Relaxed structures from a DFT study of interstitial H in amorphous In-Ga-Zn oxide (In:Ga:Zn = 1:4:1)

They can include metastable forms and reference structures, such as a clean host or a free molecule. Learned potentials proposed many of the starting structures, and made any amorphous part.

A periodic cell (Ga48HIn12O102Zn12, charge -1), relaxed in HSE06:
175
Lattice="13.0809 0 0 0 13.0809 0 0 0 13.0809" pbc="T T T"
O 4.452 8.345 0.033
O 5.463 1.304 0.162
Ga 1.322 10.944 0.21
O 9.175 1.909 0.534
O 2.104 12.613 0.459
O 9.341 8.576 0.666
O 12.865 1.86 0.756
O 1.439 7.127 0.763
O 3.277 3.793 0.96
Ga 4.897 4.667 1.066
O 4.66 11.189 1.222
O 7.947 12.836 1.296
O 9.255 5.133 1.391
Zn 6.569 11.397 1.429
O 6.367 3.765 1.549
O 12.432 5.763 1.537
O 11.911 8.466 1.458
Ga 11.386 12.191 1.549
In 6.719 1.631 1.713
Ga 4.977 7.934 1.711
O 1.88 9.936 1.7
O 0.043 11.706 1.709
O 6.778 8.271 1.819
O 4.553 6.163 2.137
Ga 0.353 7.332 2.244
Ga 10.295 9.068 2.181
Ga 1.582 13.024 2.173
Ga 9.765 1.959 2.3
Ga 10.891 5.071 2.268
O 2.964 1.336 2.391
Ga 3.493 10.517 2.439
O 10.44 10.853 2.416
Ga 12.741 2.36 2.486
Ga 2.639 3.116 2.506
O 11.096 3.227 2.541
O 10.618 0.405 2.58
Zn 7.798 4.404 2.624
Zn 8.957 12.05 2.857
O 0.947 3.554 3.033
Zn 0.374 10.219 3.042
O 8.198 2.404 3.094
O 4.165 8.897 3.07
O 5.819 0.642 3.292
O 0.347 0.816 3.284
O 7.309 10.787 3.256
O 2.845 12.056 3.329
Ga 7.447 8.951 3.366
O 1.733 6.37 3.547
O 9.227 8.493 3.546
Ga 4.054 0.404 3.621
Ga 3.502 5.869 3.65
O 0.151 8.396 3.745
O 3.648 3.968 3.836
O 10.718 5.726 3.984
O 7.773 5.546 4.121
Zn 9.163 6.84 4.501
Zn 0.705 4.638 4.599
O 8.509 12.66 4.615
O 5.063 10.942 4.671
O 0.098 11.278 4.707
Ga 13.055 0.037 4.911
Zn 7.152 1.387 4.861
O 6.688 8.465 4.988
Ga 6.9 11.568 5.003
O 4.415 6.574 5.066
Ga 1.148 7.585 5.117
O 6.28 3.165 5.154
In 4.56 8.781 5.168
O 3.882 1.264 5.284
Ga 4.466 3.027 5.299
O 12.207 3.566 5.324
H 4.559 11.344 5.384
Ga 10.869 4.756 5.549
O 11.469 0.701 5.557
Ga 7.412 4.553 5.579
O 2.551 8.652 5.685
Ga 9.727 0.311 5.761
O 0.973 5.936 5.962
O 6.276 13.019 5.996
O 8.722 1.767 6.144
O 0.976 0.879 6.221
O 9.172 4.371 6.325
Ga 0.398 10.4 6.282
O 9.026 7.463 6.4
O 7.7 10.572 6.473
O 3.782 4.116 6.636
Ga 7.632 8.711 6.575
Ga 4.634 5.766 6.691
O 0.284 8.61 6.705
Ga 4.632 0.206 6.841
In 12.544 2.251 6.92
O 6.458 5.421 6.902
O 11.533 5.896 6.851
O 4.728 9.693 7.105
O 1.746 11.41 7.071
O 9.686 12.506 7.409
Ga 9.158 2.874 7.522
O 12.053 10.701 7.456
Zn 2.223 8.33 7.629
Ga 0.287 5.514 7.661
Ga 10.209 6.814 7.681
Ga 3.554 11.063 7.675
O 4.866 1.76 7.824
O 0.813 3.714 7.761
Ga 8.075 11.718 7.911
Ga 1.231 13.016 7.886
O 4.11 6.877 8.017
In 2.864 3.116 8.218
O 6.99 8.107 8.196
Ga 11.27 12.084 8.216
O 12.485 0.443 8.254
O 10.826 2.603 8.277
Zn 12.259 8.995 8.353
O 7.72 2.867 8.636
In 7.419 6.122 8.583
O 1.607 6.694 8.59
Ga 6.456 1.465 8.733
O 2.137 1.304 8.78
O 10.527 8.258 8.781
O 6.901 12.774 8.765
O 9.413 5.692 8.941
In 5.053 8.701 8.944
O 2.872 9.767 8.95
O 12.445 5.928 9.313
O 8.668 10.612 9.277
Ga 3.209 6.247 9.646
O 3.243 4.383 9.83
O 1.49 12.172 9.808
In 11.323 1.302 9.907
O 0.381 8.952 9.867
Ga 9.472 9.112 10.019
O 11.073 12.237 10.031
O 6.515 5.319 10.166
Ga 0.543 7.123 10.214
O 5.439 10.127 10.346
Ga 1.571 10.357 10.333
Ga 1.704 0.805 10.531
O 6.081 1.933 10.498
Zn 7.133 3.535 10.483
In 10.892 5.413 10.506
O 4.582 7.303 10.483
In 7.278 10.804 10.847
O 0.034 1.618 10.91
O 8.063 8.753 11.114
O 9.735 1.353 11.195
O 2.078 6.679 11.173
O 10.767 9.61 11.27
Ga 5.711 6.305 11.493
Ga 11.481 11.288 11.524
O 4.619 12.41 11.626
O 7.63 12.702 11.649
Ga 5.994 0.528 11.651
O 2.747 1.747 11.691
O 11.326 3.697 11.742
O 8.462 4.116 11.798
O 12.497 6.775 11.777
In 3.042 3.793 11.868
O 9.879 6.522 11.88
O 0.117 10.911 11.915
O 2.484 9.98 11.959
Ga 9.723 2.879 12.168
Ga 12.937 2.79 12.316
O 0.995 4.235 12.333
O 4.723 5.021 12.349
In 4.602 10.385 12.286
Zn 2.66 7.966 12.541
In 11.084 8.074 12.636
Ga 9.012 0.159 12.745
O 7.058 6.721 12.734
Ga 8.579 5.66 12.819
O 6.807 10.228 12.898
O 10.613 12.23 12.914
Zn 3.676 0.472 12.985
Ga 0.455 5.842 13.003
Ga 7.638 8.566 13.028

A periodic cell (Ga48In12O102Zn12), relaxed in r2SCAN:
174
Lattice="13.0809 0 0 0 13.0809 0 0 0 13.0809" pbc="T T T"
O 5.394 1.501 0.066
O 4.289 8.421 0.1
Ga 1.219 10.926 0.179
O 2.039 12.598 0.268
O 9.209 8.577 0.421
O 9.023 1.905 0.525
O 1.34 7.112 0.773
O 0.097 1.749 1.012
O 3.175 4.057 1.046
O 4.585 11.26 1.045
Ga 4.854 4.809 1.161
O 7.912 12.792 1.238
O 9.158 5.013 1.435
O 11.769 8.381 1.358
Ga 11.335 12.148 1.461
In 6.737 1.73 1.602
O 12.4 5.719 1.574
O 1.79 9.893 1.648
O 6.284 3.827 1.683
Ga 4.934 8.09 1.749
O 6.706 8.501 1.653
O 0.014 11.763 1.676
Zn 6.253 11.811 1.774
Ga 1.343 0.227 1.85
Ga 10.138 9.038 1.977
O 2.876 1.467 2.155
Ga 10.84 5.028 2.231
O 4.586 6.32 2.243
Ga 0.221 7.4 2.21
Ga 9.744 1.924 2.251
Ga 3.372 10.62 2.282
O 10.38 10.803 2.271
O 10.659 0.408 2.507
Ga 2.602 3.237 2.537
O 11.09 3.178 2.464
Ga 12.723 2.362 2.734
Zn 8.923 11.99 2.746
O 5.697 0.378 2.822
Zn 7.713 4.466 2.755
O 8.185 2.378 3.102
O 0.924 3.62 3.144
O 4.238 9.201 3.122
Zn 0.467 10.316 3.122
O 2.744 12.148 3.119
Ga 3.953 0.445 3.303
Ga 7.338 9.037 3.27
O 7.181 10.89 3.294
O 0.425 0.829 3.41
O 9.109 8.506 3.392
O 1.759 6.526 3.581
O 0.056 8.465 3.712
Ga 3.519 6.013 3.767
O 3.661 4.076 3.87
O 10.693 5.664 3.956
O 7.748 5.649 4.198
Zn 9.227 6.888 4.393
O 8.87 12.388 4.587
Zn 0.726 4.695 4.68
O 4.071 1.355 4.936
Zn 7.606 1.751 4.908
O 6.586 8.629 4.932
O 0.555 11.223 4.854
Ga 7.092 11.684 5.047
Ga 0.363 13.037 5.018
Ga 1.104 7.668 5.079
Ga 4.566 3.125 5.243
O 6.399 3.31 5.233
O 4.326 6.727 5.23
In 4.537 9.329 5.234
O 5.11 11.526 5.237
O 12.209 3.484 5.294
Ga 10.863 4.69 5.523
O 2.458 8.992 5.636
Ga 10.027 0.122 5.68
O 11.798 0.447 5.715
Ga 7.445 4.778 5.759
O 6.803 0.292 5.853
O 9.279 1.764 5.948
O 1.055 5.993 5.987
Ga 4.968 0.126 6.091
O 1.263 0.881 6.345
O 9.076 7.449 6.283
O 9.199 4.353 6.368
Ga 7.685 8.686 6.431
Ga 1.119 10.322 6.378
O 7.803 10.557 6.45
O 3.964 4.061 6.744
O 0.366 8.562 6.729
Ga 4.723 5.809 6.762
O 11.577 5.886 6.761
In 12.62 2.175 6.927
O 6.545 5.617 7.108
O 2.46 11.595 7.227
O 4.659 9.608 7.292
O 9.96 12.302 7.355
Ga 9.283 2.785 7.471
O 4.796 1.147 7.6
Ga 0.263 5.508 7.642
Ga 10.274 6.835 7.609
Zn 2.276 8.077 7.6
O 0.821 3.712 7.697
O 12.843 10.864 7.681
Ga 8.349 11.577 7.892
Ga 1.5 13.032 8.016
O 4.033 6.875 8.086
O 7.123 8.212 8.116
Ga 11.627 12.09 8.125
O 10.898 2.579 8.349
In 2.796 3.164 8.25
Zn 12.314 9.04 8.258
O 12.707 0.525 8.371
O 7.73 2.598 8.412
Ga 3.622 10.694 8.386
Ga 6.399 1.239 8.489
O 10.488 8.425 8.539
O 1.578 6.565 8.644
O 7.015 12.58 8.675
O 9.555 5.7 8.926
In 7.627 6.385 8.947
In 5.247 8.474 8.95
O 2.243 1.355 8.996
O 2.456 9.446 9.053
O 12.4 5.857 9.279
O 8.503 10.553 9.405
Ga 3.193 6.231 9.739
O 4.929 10.396 9.812
O 3.247 4.37 9.905
Ga 9.335 9.005 9.902
O 1.644 12.097 9.887
O 11.121 12.156 9.913
In 11.395 1.228 9.963
O 0.071 8.838 10.008
O 6.469 5.184 10.069
O 5.955 1.914 10.195
Zn 7.178 3.415 10.193
Ga 0.495 7.046 10.218
Ga 1.299 10.243 10.394
In 6.806 11.274 10.437
In 10.949 5.252 10.548
O 4.673 7.276 10.561
Ga 1.756 0.721 10.697
O 8.074 7.934 10.684
O 0.05 1.422 11.13
O 9.744 1.273 11.19
O 2.069 6.692 11.202
O 10.545 9.541 11.22
Ga 11.33 11.19 11.434
Ga 5.75 6.116 11.47
O 4.764 12.392 11.524
Ga 5.926 0.748 11.579
O 7.523 12.872 11.585
O 8.403 4.01 11.681
O 2.797 1.708 11.828
O 12.478 6.618 11.766
O 11.365 3.536 11.891
O 13.059 10.834 11.891
In 3.05 3.752 11.955
O 9.943 6.256 12.016
O 2.38 9.962 11.951
Ga 9.682 2.81 12.143
O 6.625 9.932 12.085
In 4.513 10.332 12.184
O 0.97 4.143 12.389
O 4.748 4.941 12.402
Ga 12.992 2.639 12.494
In 11.031 7.974 12.507
Zn 2.535 7.98 12.601
Ga 7.574 8.45 12.642
Ga 8.936 0.11 12.695
Ga 8.519 5.505 12.832
O 7.009 6.593 12.771
O 10.55 12.202 12.831
Zn 3.738 0.374 13.027
Ga 0.412 5.749 13.063
